Relaxed structures from a DFT study of these cases:
- an O vacancy with added H and F near the interface of amorphous Al2O3 on amorphous InGaZnO4
- an O vacancy near the interface of amorphous Al2O3 on amorphous InGaZnO4

They can include metastable forms and reference structures, such as a clean host or a free molecule. Learned potentials proposed many of the starting structures, and made any amorphous part.

A periodic cell (Al52FGa20HIn20O157Zn20), relaxed in r2SCAN:
271
Lattice="11 0 0 0 11 0 0 0 25.6374" pbc="T T T"
Ga 8.363 3.671 0.227
O 7.649 9.47 0.198
O 0.164 9.826 0.306
In 2.645 3.936 0.473
O 5.818 7.157 0.609
Zn 6.964 0.207 0.743
Zn 3.725 0.455 0.729
O 1.411 7.596 0.875
O 8.952 5.292 0.99
Ga 5.761 5.252 1.058
In 10.933 5.989 1.059
In 3.733 7.514 1.063
O 5.791 3.188 1.152
O 3.896 5.4 1.238
In 9.393 9.106 1.215
O 3.236 9.692 1.541
O 2.988 2.115 1.57
O 9.176 2.65 1.556
Zn 0.081 2.831 1.615
O 0.313 0.881 1.75
H 1.256 7.944 1.765
O 0.996 4.437 2.12
O 5.534 0.276 2.151
Zn 1.62 10.45 2.179
O 9.725 7.435 2.462
O 8.658 10.634 2.497
Ga 5.763 2.063 2.551
O 6.44 5.509 2.829
Zn 8.457 5.746 2.897
O 4.384 7.69 3.072
Ga 10.231 0.288 3.189
Ga 2.826 2.039 3.413
Zn 8.82 2.86 3.466
O 1.185 6.78 3.514
O 0.291 9.706 3.476
In 4.278 9.843 3.468
O 7.17 1.954 3.704
O 2.664 0.253 3.837
O 4.571 2.62 3.879
Ga 1.394 4.903 3.907
Zn 5.049 4.682 3.982
Ga 10.763 7.893 3.959
O 9.354 4.529 4.206
O 1.609 3.015 4.317
Zn 2.981 7.106 4.316
In 6.114 7.334 4.333
In 7.423 10.918 4.32
O 6.043 9.417 4.438
O 10.057 1.507 4.52
O 3.245 5.169 4.51
O 8.003 6.917 5.037
O 3.006 8.86 5.106
Zn 1.51 10.055 5.081
O 6.201 4.174 5.499
Ga 5.635 2.416 5.56
Zn 0.064 3.041 5.622
O 8.868 10.096 5.579
O 10.739 8.106 5.739
O 0.856 4.983 5.784
O 6.567 0.93 5.996
In 8.329 4.979 5.971
O 5.039 6.822 6.106
In 2.76 4.08 6.37
In 9.825 0.614 6.622
O 4.046 2.314 6.569
In 8.742 8.255 6.676
Zn 0.337 6.546 6.788
O 0.886 10.768 6.767
O 9.655 2.731 7.015
In 3.91 8.322 6.967
Zn 2.633 0.952 7.158
O 1.413 2.603 7.155
Zn 5.645 5.429 7.397
O 9.466 6.289 7.409
O 4.135 10.418 7.353
O 1.783 7.702 7.627
In 6.331 10.85 7.745
O 7.402 4.499 7.794
O 7.024 8.834 7.815
Ga 0.833 9.304 7.948
O 3.983 4.521 8.004
O 8.399 0.46 8.209
In 8.031 2.61 8.521
O 6.018 1.922 8.636
Ga 4.346 2.739 8.553
O 10.109 9.013 8.575
In 0.205 3.119 8.805
Zn 8.533 5.553 9.032
O 3.258 1.215 9.116
O 4.192 8.343 9.09
O 5.912 6.124 9.295
Ga 3.84 10.238 9.263
O 1.935 9.784 9.405
O 10.883 1.134 9.451
Zn 2.268 7.591 9.601
O 9.402 3.847 9.669
In 6.31 8.162 9.678
O 5.633 10.453 9.897
O 1.685 3.906 10.023
In 9.289 0.007 10.097
Zn 1.569 0.565 10.092
Ga 9.993 7.919 10.125
O 8.319 7.09 10.243
O 4.524 3.42 10.391
Ga 4.702 5.285 10.372
O 0.496 6.938 10.393
Zn 6.031 1.378 10.571
O 7.987 1.595 10.62
O 3.203 6.395 10.791
Ga 2.864 3 11.202
O 9.782 9.385 11.3
In 1.216 5.337 11.612
O 2.149 1.391 11.69
In 9.175 2.906 11.716
O 3.404 9.349 11.829
O 5.441 5.923 12.047
Zn 7.537 6.296 11.97
Ga 4.232 7.509 11.983
O 5.913 8.474 11.973
O 5.172 1.248 12.27
O 10.958 3.685 12.265
Zn 5.048 10.335 12.312
O 8.111 4.558 12.43
O 2.832 4.213 12.559
O 10.093 1.066 12.719
Ga 0.915 1.255 13.025
Ga 9.812 8.935 13.095
O 8.32 7.748 13.235
Ga 2.302 9.117 13.309
Zn 4.35 4.888 13.433
O 0.561 8.271 13.42
O 3.263 7.348 13.518
Ga 5.917 2.042 13.705
O 0.625 5.599 13.669
O 7.772 2.187 13.786
Ga 6.701 8.439 13.767
O 1.519 10.742 13.895
Al 0.068 3.986 14.049
O 5.867 3.847 14.063
Al 7.752 4.055 14.076
O 6.272 10.194 14.057
O 0.964 2.486 14.347
O 9.506 9.94 14.59
Al 0.674 6.986 14.653
In 9.31 1.071 14.766
O 9.451 3.796 14.851
O 7.486 5.565 15.067
O 3.122 9.235 15.111
O 5.753 7.596 15.228
Al 3.656 7.507 15.324
O 5.326 1.442 15.394
O 4.129 5.693 15.355
O 10.228 7.235 15.61
Al 1.94 10.436 15.623
Al 6.2 10.922 15.659
O 3.078 3.391 15.832
Al 5.834 5.67 15.821
O 1.987 6.781 15.772
Al 8.672 6.485 16.049
Al 9.842 8.972 16.046
Al 1.419 2.509 16.083
O 0.68 4.254 16.112
Al 2.461 5.044 16.084
O 7.839 0.307 16.219
O 2.25 0.98 16.31
Al 4.605 2.757 16.414
O 8.206 8.237 16.368
O 0.481 9.653 16.374
O 10.544 1.862 16.497
Al 9.846 3.577 16.668
O 5.748 4.095 16.8
O 5.554 9.744 16.795
Al 6.526 8.201 16.924
O 8.089 2.813 17.24
O 8.962 5.152 17.211
O 3.981 7.659 17.297
O 6.666 6.374 17.378
Al 7.299 4.332 17.616
O 2.742 10.155 17.724
Al 7.906 1.154 17.764
Al 4.205 9.308 17.832
O 4.294 1.918 17.925
O 2.538 5.198 17.86
Al 2.642 1.035 18.139
O 1.557 2.561 18.067
Al 1.001 9.563 18.08
Al 2.749 6.865 18.325
O 10.341 3.51 18.506
O 6.493 0.527 18.648
Al 10.893 1.776 18.611
Al 1.176 4.287 18.641
O 1.396 7.938 18.595
O 10.207 9.072 18.571
O 6.76 8.487 18.712
O 0.869 0.184 18.831
O 9.325 0.809 18.753
O 0.155 5.736 18.955
Al 7.234 6.777 19.143
Al 9.483 5.034 19.227
O 7.494 4.732 19.334
Al 10.719 7.432 19.316
O 8.968 6.824 19.367
Al 5.117 1.498 19.453
O 4.57 9.344 19.625
Al 9.496 10.294 19.636
Al 6.4 9.963 19.768
O 3.353 0.871 19.897
O 3.494 6.718 19.934
O 1.933 4.198 20.34
O 0.458 1.896 20.437
O 5.998 2.798 20.403
O 5.981 6.381 20.354
O 8.009 10.167 20.491
Al 0.976 0.186 20.709
Al 4.867 7.753 20.702
Al 6.183 4.612 20.759
O 5.596 0.345 20.897
O 2.07 9.745 20.876
Al 3.76 10.444 20.943
O 9.791 4.678 20.958
Al 2.988 5.447 21.043
O 0.117 7.476 21.06
O 10.452 10.349 21.076
O 6.217 8.778 21.449
Al 1.35 2.947 21.459
O 4.405 4.527 21.62
Al 6.617 1.678 21.735
Al 0.1 5.732 21.825
Al 1.695 8.143 21.797
O 3.651 8.24 21.984
O 1.869 6.257 22.142
Al 7.617 9.599 22.108
O 8.278 2.299 22.183
O 7.215 4.802 22.279
Al 8.889 4.105 22.372
O 0.984 0.465 22.538
O 2.711 2.37 22.531
O 0.495 3.932 22.609
Al 10.617 10.2 22.847
O 3.883 10.884 22.763
Al 4.163 3.309 22.883
O 9.088 9.03 22.937
O 7.121 0.132 23.014
O 5.641 2.348 23.084
O 9.851 5.902 23.11
Al 2.46 0.757 23.339
O 0.837 8.884 23.348
O 5.041 6.403 23.57
Al 9.247 7.413 23.637
Al 4.296 7.937 23.572
Al 6.582 5.697 23.679
Al 5.42 10.852 23.674
Al 8.571 1.52 23.781
O 9.343 3.437 24.147
O 7.583 7.116 24.1
O 9.945 0.427 24.152
O 5.537 9.135 24.15
Al 0.134 3.745 24.281
O 4.082 3.443 24.642
O 3.084 8.215 24.782
O 2.049 0.048 24.941
Al 5.733 2.633 25.002
O 6.708 4.526 25.047
Al 1.538 9.041 25.013
O 5.184 0.805 25.143
O 7.503 1.9 25.178
O 0.983 4.982 25.173
F 9.966 7.597 25.225
Al 6.661 8.205 25.162
O 0.66 2.371 25.255
Al 0.319 0.617 25.474

A periodic cell (Al52FGa20HIn20O157Zn20), relaxed in r2SCAN:
271
Lattice="11 0 0 0 11 0 0 0 25.6374" pbc="T T T"
H 10.431 9.635 0.105
Ga 8.308 3.74 0.249
O 7.584 9.436 0.351
In 2.55 3.932 0.485
Zn 6.878 0.226 0.642
O 5.712 7.146 0.561
Zn 3.604 0.513 0.718
O 9.041 5.333 0.939
Ga 5.658 5.24 1.046
O 1.357 7.717 0.977
O 5.778 3.164 1.126
In 3.625 7.55 1.106
O 3.803 5.41 1.277
In 0.007 6.117 1.298
O 0.209 0.815 1.59
O 2.968 2.173 1.626
O 8.999 2.694 1.617
O 3.241 9.759 1.591
Zn 10.924 2.802 1.661
Zn 1.358 9.579 1.806
O 5.538 0.314 2.145
O 0.904 4.373 2.202
In 7.869 8.63 2.322
Ga 5.752 2.086 2.566
O 9.68 7.35 2.621
O 6.415 5.409 2.769
Zn 8.4 5.636 2.807
O 8.556 10.591 2.816
Ga 10.257 0.216 3.055
O 4.393 7.773 3.105
Ga 2.861 2.024 3.439
Zn 8.778 2.809 3.544
O 0.333 9.67 3.459
In 4.289 9.943 3.482
O 1.166 6.695 3.583
O 7.048 2.017 3.891
O 4.582 2.71 3.885
Ga 1.363 4.842 3.974
Zn 5.037 4.776 3.99
Ga 10.795 7.873 3.998
O 2.858 0.351 4.142
O 9.234 4.538 4.221
Zn 2.989 7.111 4.308
In 6.2 7.574 4.345
O 10.085 1.499 4.351
O 1.671 2.982 4.402
In 7.544 0.042 4.647
O 3.221 5.179 4.561
O 5.938 9.693 4.751
Zn 1.553 10.141 4.973
O 2.959 8.833 5.154
O 7.951 7 5.303
Ga 5.75 2.468 5.512
O 6.168 4.278 5.547
Zn 0.092 2.72 5.606
O 0.804 4.846 5.844
O 10.781 8.074 5.789
O 8.939 10.167 5.925
In 8.302 5.047 5.98
O 5.087 6.855 6.039
O 6.837 1.192 6.301
In 2.76 3.98 6.325
O 4.148 2.283 6.551
Zn 0.363 6.454 6.763
In 8.805 8.236 6.804
O 1.005 10.681 6.77
In 3.998 8.337 6.922
Zn 2.771 0.863 7.055
O 9.743 2.507 7.109
In 9.976 0.388 7.228
O 1.48 2.472 7.157
Zn 5.629 5.391 7.311
O 4.245 10.403 7.387
O 9.527 6.238 7.471
O 1.877 7.547 7.602
O 7.444 4.444 7.792
Ga 0.943 9.135 7.811
In 6.381 10.855 7.847
O 7.035 8.836 7.876
O 3.967 4.492 7.98
In 8.008 2.551 8.489
Ga 4.339 2.704 8.511
O 10.215 8.948 8.478
O 8.361 0.372 8.6
O 5.999 1.915 8.729
In 0.228 3.079 8.743
Zn 8.539 5.526 9.034
O 3.271 1.171 9.082
O 4.23 8.303 9.066
O 5.921 6.077 9.237
O 10.855 1.018 9.321
O 1.968 9.704 9.331
Ga 3.862 10.191 9.281
O 9.439 3.826 9.626
Zn 2.287 7.553 9.571
In 6.312 8.113 9.673
Zn 1.578 0.506 9.953
O 1.636 3.919 9.994
O 5.604 10.441 10.007
Ga 10.002 7.964 10.079
O 8.332 7.098 10.216
Ga 4.684 5.26 10.298
O 4.477 3.401 10.373
O 0.488 6.965 10.398
In 9.3 0.25 10.555
Zn 5.948 1.492 10.628
O 7.887 1.797 10.748
O 3.19 6.359 10.767
Ga 2.812 3.002 11.161
O 9.759 9.376 11.303
O 2.074 1.382 11.569
In 1.207 5.36 11.603
In 9.158 3.118 11.67
O 3.427 9.314 11.778
O 5.418 5.886 11.989
Zn 7.491 6.38 11.962
Ga 4.236 7.472 11.961
O 5.943 8.411 11.971
Zn 5.097 10.312 12.199
O 5.12 1.238 12.313
O 10.978 3.681 12.276
O 10.075 1.022 12.509
O 8.107 4.676 12.466
O 2.791 4.181 12.553
Ga 0.893 1.236 12.937
Ga 9.826 8.911 13.099
O 8.326 7.762 13.252
Ga 2.32 9.111 13.262
Zn 4.345 4.844 13.392
O 0.572 8.275 13.405
O 3.256 7.34 13.486
O 0.589 5.622 13.643
Ga 5.938 2.021 13.708
O 7.798 2.202 13.785
Ga 6.708 8.455 13.785
O 1.529 10.746 13.822
O 5.873 3.832 14.025
O 6.301 10.214 14.032
Al 0.074 3.999 14.074
Al 7.738 4.081 14.079
O 0.847 2.401 14.316
Al 0.669 6.997 14.645
O 9.535 9.976 14.565
In 9.318 1.09 14.753
O 9.434 3.824 14.838
O 7.46 5.588 15.055
O 3.117 9.241 15.063
O 5.733 7.609 15.208
O 4.127 5.69 15.311
Al 3.654 7.513 15.294
O 5.348 1.446 15.399
O 10.227 7.265 15.608
Al 1.939 10.45 15.562
Al 6.216 10.924 15.649
O 1.991 6.779 15.744
O 3.071 3.377 15.771
Al 5.818 5.696 15.817
Al 1.399 2.497 16.044
O 0.691 4.248 16.005
Al 2.471 5.037 16.039
Al 8.665 6.504 16.021
Al 9.837 9.008 16.058
O 7.859 0.303 16.207
O 2.248 0.984 16.273
O 8.187 8.258 16.315
O 0.491 9.683 16.331
Al 4.599 2.762 16.394
O 10.52 1.871 16.469
Al 9.801 3.57 16.651
O 5.732 4.112 16.776
O 5.549 9.749 16.767
Al 6.522 8.216 16.912
O 8.068 2.823 17.213
O 8.94 5.159 17.177
O 3.978 7.668 17.259
O 6.651 6.393 17.361
Al 7.279 4.344 17.602
O 2.753 10.173 17.698
Al 7.907 1.162 17.75
O 2.537 5.194 17.816
Al 4.206 9.314 17.816
O 4.284 1.944 17.911
O 1.544 2.579 18.024
Al 1.015 9.592 18.038
Al 2.64 1.048 18.115
Al 2.739 6.871 18.277
O 10.328 3.516 18.47
O 1.383 7.949 18.509
O 10.193 9.101 18.492
O 6.487 0.541 18.609
Al 10.892 1.793 18.615
Al 1.167 4.303 18.609
O 9.327 0.83 18.74
O 6.776 8.508 18.685
O 0.872 0.211 18.795
O 0.131 5.748 18.83
Al 7.226 6.796 19.124
Al 9.473 5.051 19.183
Al 10.713 7.438 19.22
O 7.494 4.745 19.313
O 8.963 6.841 19.316
Al 5.119 1.518 19.442
O 4.582 9.347 19.596
Al 9.508 10.308 19.613
Al 6.406 9.979 19.75
O 3.334 0.886 19.872
O 3.465 6.75 19.898
O 1.874 4.253 20.316
O 5.964 6.39 20.312
O 0.467 1.916 20.431
O 6.004 2.807 20.403
O 8.02 10.19 20.468
Al 1.018 0.199 20.676
Al 4.873 7.768 20.692
O 5.584 0.357 20.847
Al 6.171 4.626 20.754
O 2.089 9.735 20.781
O 9.812 4.689 20.909
O 0.144 7.452 20.945
Al 3.772 10.457 20.91
Al 2.979 5.472 21.007
O 10.483 10.362 21.04
O 6.237 8.783 21.414
Al 1.317 3.003 21.46
O 4.394 4.56 21.574
Al 1.713 8.147 21.687
Al 6.604 1.674 21.769
Al 0.104 5.762 21.771
O 3.657 8.25 21.96
O 1.871 6.278 22.119
Al 7.615 9.636 22.089
O 8.278 2.328 22.182
Al 8.888 4.148 22.331
O 7.225 4.85 22.258
O 1.065 0.429 22.502
O 2.718 2.449 22.458
O 0.485 3.993 22.635
O 3.89 10.908 22.717
Al 10.666 10.232 22.82
Al 4.152 3.387 22.886
O 9.09 9.086 22.942
O 7.029 0.12 22.968
O 5.624 2.42 23.078
O 9.838 5.941 23.05
O 0.819 8.797 23.192
Al 2.521 0.858 23.289
O 5.08 6.405 23.485
Al 9.268 7.459 23.629
Al 4.248 7.891 23.567
Al 6.62 5.729 23.686
Al 5.38 10.817 23.679
Al 8.687 1.693 23.812
O 10.029 0.546 24.103
O 9.313 3.53 24.133
O 7.626 7.148 24.161
O 5.463 9.109 24.167
Al 0.08 3.999 24.325
O 4.048 3.485 24.649
O 2.966 8.044 24.725
Al 1.225 8.326 24.877
O 2.177 0.579 24.954
Al 5.703 2.624 24.985
F 10.34 7.65 25.018
O 5.179 0.801 25.133
O 7.506 1.932 25.133
O 6.695 4.572 25.065
O 0.974 5.204 25.231
Al 6.62 8.22 25.177
O 0.563 2.627 25.337
Al 0.452 0.808 25.398
O 0.357 9.875 25.589

A periodic cell (Al52FGa20HIn20O157Zn20, charge +1, net moment 1 μB), relaxed in r2SCAN:
271
Lattice="11 0 0 0 11 0 0 0 25.6374" pbc="T T T"
H 10.446 9.652 0.133
Ga 8.334 3.777 0.252
O 7.527 9.461 0.388
In 2.563 3.937 0.475
Zn 6.878 0.282 0.568
Zn 3.625 0.524 0.692
O 5.762 7.175 0.652
O 9.039 5.367 1.006
O 1.35 7.719 0.989
Ga 5.681 5.262 1.079
In 3.621 7.524 1.07
O 5.817 3.216 1.152
O 3.823 5.407 1.281
In 0.009 6.127 1.32
O 3.295 9.728 1.531
O 0.293 0.838 1.599
O 2.998 2.183 1.612
O 9.037 2.699 1.585
Zn 10.955 2.809 1.632
Zn 1.412 9.582 1.8
O 5.551 0.349 2.088
O 0.913 4.372 2.207
In 7.88 8.732 2.334
Ga 5.795 2.093 2.562
O 9.607 7.436 2.673
O 8.681 10.597 2.777
O 6.382 5.488 2.871
Zn 8.422 5.675 2.872
Ga 10.367 0.225 3.061
O 4.359 7.711 3.099
Ga 2.868 1.984 3.415
In 4.403 9.889 3.366
Zn 8.814 2.818 3.501
O 0.423 9.676 3.485
O 1.098 6.672 3.585
O 7.094 2.022 3.877
O 4.588 2.669 3.877
Zn 4.974 4.667 4.01
Ga 1.332 4.798 3.985
Ga 10.788 7.915 4.019
O 6.395 9.397 4.021
O 2.976 0.286 4.062
O 9.247 4.525 4.234
Zn 2.913 7.104 4.281
O 10.062 1.476 4.363
O 1.671 2.921 4.401
In 6.069 7.283 4.359
In 7.676 0.065 4.593
O 3.18 5.168 4.568
Zn 1.692 10.138 4.983
O 7.924 6.953 5.205
O 3.068 8.801 5.162
Ga 5.681 2.384 5.519
Zn 0.073 2.672 5.632
O 6.139 4.192 5.567
O 0.771 4.796 5.842
O 10.77 8.053 5.813
O 8.952 10.146 5.938
In 8.277 4.997 5.98
O 6.561 0.897 6.134
O 5.072 6.783 6.135
In 2.722 3.941 6.339
O 4.084 2.24 6.556
Zn 0.324 6.408 6.755
In 8.763 8.203 6.772
O 1.024 10.638 6.754
In 3.935 8.238 7.006
Zn 2.751 0.81 7.116
O 9.697 2.457 7.122
O 1.438 2.433 7.175
In 9.985 0.339 7.277
Zn 5.622 5.307 7.373
O 9.474 6.22 7.436
O 4.209 10.319 7.421
O 1.856 7.493 7.608
O 7.442 4.415 7.804
Ga 0.919 9.088 7.792
O 7.001 8.781 7.851
In 6.351 10.809 7.893
O 3.932 4.449 7.981
Ga 4.315 2.673 8.516
O 10.191 8.928 8.465
O 8.329 0.349 8.6
In 8.021 2.545 8.561
O 5.998 1.899 8.668
In 0.221 3.048 8.775
Zn 8.536 5.513 9.044
O 3.264 1.131 9.104
O 4.219 8.25 9.134
O 10.839 0.977 9.323
O 5.912 6.024 9.27
O 1.939 9.656 9.326
Ga 3.844 10.134 9.333
Zn 2.241 7.522 9.606
O 9.449 3.825 9.65
In 6.316 8.065 9.679
Zn 1.561 0.453 9.974
O 1.642 3.893 10.002
O 5.604 10.43 10.003
Ga 9.988 7.962 10.084
O 8.32 7.088 10.213
O 4.484 3.365 10.375
Ga 4.677 5.231 10.353
O 0.456 6.933 10.388
In 9.271 0.238 10.57
Zn 5.921 1.488 10.604
O 7.867 1.807 10.733
O 3.17 6.332 10.791
Ga 2.814 2.973 11.172
O 9.747 9.368 11.305
O 2.052 1.364 11.565
In 1.202 5.336 11.61
In 9.143 3.1 11.713
O 3.424 9.332 11.755
O 5.405 5.883 12.016
Zn 7.488 6.385 11.986
Ga 4.228 7.472 11.96
O 5.939 8.405 11.974
Zn 5.103 10.309 12.224
O 5.122 1.235 12.305
O 10.972 3.673 12.289
O 10.057 1.025 12.488
O 8.101 4.68 12.47
O 2.797 4.157 12.557
Ga 0.873 1.243 12.936
Ga 9.824 8.919 13.111
O 8.323 7.771 13.257
Ga 2.318 9.129 13.254
Zn 4.332 4.834 13.422
O 0.571 8.284 13.39
O 3.248 7.369 13.483
O 0.591 5.627 13.64
Ga 5.945 2.022 13.698
O 7.81 2.21 13.766
Ga 6.707 8.461 13.796
O 1.519 10.756 13.814
O 5.873 3.827 14.026
O 6.3 10.223 14.031
Al 0.066 4.009 14.088
Al 7.728 4.095 14.089
O 0.811 2.392 14.326
Al 0.668 7.01 14.636
O 9.535 9.991 14.571
In 9.318 1.104 14.773
O 9.422 3.839 14.847
O 7.451 5.608 15.056
O 3.123 9.267 15.055
O 5.729 7.628 15.215
O 4.124 5.71 15.305
Al 3.65 7.537 15.293
O 5.348 1.46 15.391
O 10.226 7.282 15.598
Al 1.939 10.47 15.554
Al 6.214 10.94 15.649
O 1.988 6.798 15.738
O 3.069 3.396 15.758
Al 5.812 5.726 15.828
Al 1.397 2.514 16.046
O 0.688 4.263 15.993
Al 2.466 5.056 16.035
Al 8.666 6.521 16.015
Al 9.841 9.023 16.071
O 7.855 0.325 16.209
O 2.248 1.002 16.268
O 8.187 8.273 16.316
O 0.497 9.7 16.325
Al 4.6 2.783 16.382
O 10.513 1.89 16.487
Al 9.791 3.589 16.66
O 5.728 4.136 16.774
O 5.551 9.768 16.771
Al 6.525 8.237 16.919
O 8.062 2.848 17.219
O 8.937 5.182 17.18
O 3.971 7.69 17.254
O 6.643 6.414 17.37
Al 7.272 4.371 17.606
O 2.756 10.199 17.701
Al 7.904 1.187 17.753
O 2.532 5.214 17.81
Al 4.205 9.335 17.814
O 4.286 1.968 17.903
O 1.544 2.6 18.019
Al 1.018 9.617 18.031
Al 2.644 1.073 18.108
Al 2.733 6.891 18.271
O 10.329 3.541 18.472
O 1.382 7.975 18.511
O 10.187 9.123 18.474
O 6.485 0.567 18.61
Al 10.889 1.814 18.61
Al 1.169 4.322 18.612
O 9.323 0.854 18.744
O 6.774 8.531 18.693
O 0.868 0.23 18.795
O 0.136 5.771 18.838
Al 7.229 6.819 19.13
Al 9.474 5.076 19.18
Al 10.713 7.463 19.217
O 7.492 4.774 19.318
O 8.965 6.866 19.314
Al 5.12 1.552 19.437
O 4.583 9.377 19.597
Al 9.509 10.328 19.606
Al 6.406 10.012 19.746
O 3.336 0.921 19.868
O 3.47 6.771 19.886
O 1.888 4.269 20.313
O 5.971 6.422 20.326
O 0.47 1.938 20.428
O 6.003 2.841 20.406
O 8.021 10.208 20.465
Al 1.016 0.221 20.672
Al 4.871 7.797 20.681
O 5.588 0.392 20.848
Al 6.175 4.658 20.758
O 2.098 9.762 20.79
O 9.812 4.717 20.906
O 0.138 7.485 20.944
Al 3.776 10.496 20.896
Al 2.98 5.5 21.001
O 10.484 10.379 21.035
O 6.225 8.815 21.431
Al 1.324 3.023 21.455
O 4.4 4.609 21.594
Al 1.711 8.169 21.683
Al 6.609 1.708 21.768
Al 0.1 5.79 21.76
O 3.654 8.239 21.961
O 1.862 6.297 22.111
Al 7.616 9.661 22.085
O 8.289 2.357 22.192
Al 8.898 4.179 22.332
O 7.232 4.879 22.267
O 1.059 0.456 22.503
O 2.726 2.474 22.465
O 0.483 4.01 22.629
O 3.891 10.922 22.705
Al 10.667 10.253 22.814
Al 4.159 3.418 22.886
O 9.089 9.114 22.946
O 7.03 0.141 22.972
O 9.838 5.963 23.05
O 5.641 2.468 23.077
O 0.814 8.819 23.195
Al 2.526 0.875 23.277
O 5.094 6.434 23.585
Al 9.274 7.486 23.623
Al 4.239 7.909 23.566
Al 6.638 5.751 23.697
Al 5.378 10.831 23.665
Al 8.702 1.72 23.816
O 10.036 0.563 24.119
O 9.326 3.557 24.152
O 7.637 7.176 24.179
O 5.442 9.13 24.192
Al 0.099 4.013 24.319
O 4.067 3.518 24.654
O 2.946 8.03 24.718
O 2.196 0.579 24.943
Al 1.21 8.329 24.875
Al 5.718 2.668 24.978
F 10.343 7.665 25.022
O 5.182 0.843 25.104
O 7.51 1.96 25.131
O 6.724 4.605 25.086
O 0.974 5.215 25.248
Al 6.603 8.227 25.184
O 0.595 2.635 25.322
Al 0.478 0.816 25.389
O 0.372 9.887 25.611
